Relaxed surfaces of CoPd (P4/nmm)

Miller indices refer to the conventional cell with roughly a = 2.7 Å, c = 7.1 Å. A slab's termination, or an adsorbate's site, needn't be the most stable one. Unless it was free, the lattice is the bulk crystal's, which may come from another functional.

A (102) slab (10 Co and 10 Pd atoms, net moment 22.8 μB), relaxed in r2SCAN:
20
Lattice="2.6597 0 0 0 9.0518 0 0 0 23.0517" pbc="T T F"
Pd 1.995 2.423 7.094
Pd 0.665 4.958 7.206
Co 0.665 0.112 7.297
Co 1.995 7.133 7.438
Pd 1.995 0.939 9.312
Co 0.665 7.674 9.338
Pd 0.665 3.419 9.413
Co 1.995 5.659 9.417
Co 0.665 6.182 11.455
Pd 1.995 8.422 11.459
Pd 0.665 1.867 11.593
Co 1.995 4.107 11.597
Co 0.665 4.63 13.635
Pd 1.995 6.87 13.639
Pd 0.665 0.298 13.74
Co 1.995 2.615 13.714
Co 0.665 3.155 15.614
Co 1.995 1.125 15.754
Pd 1.995 5.331 15.846
Pd 0.665 7.866 15.958
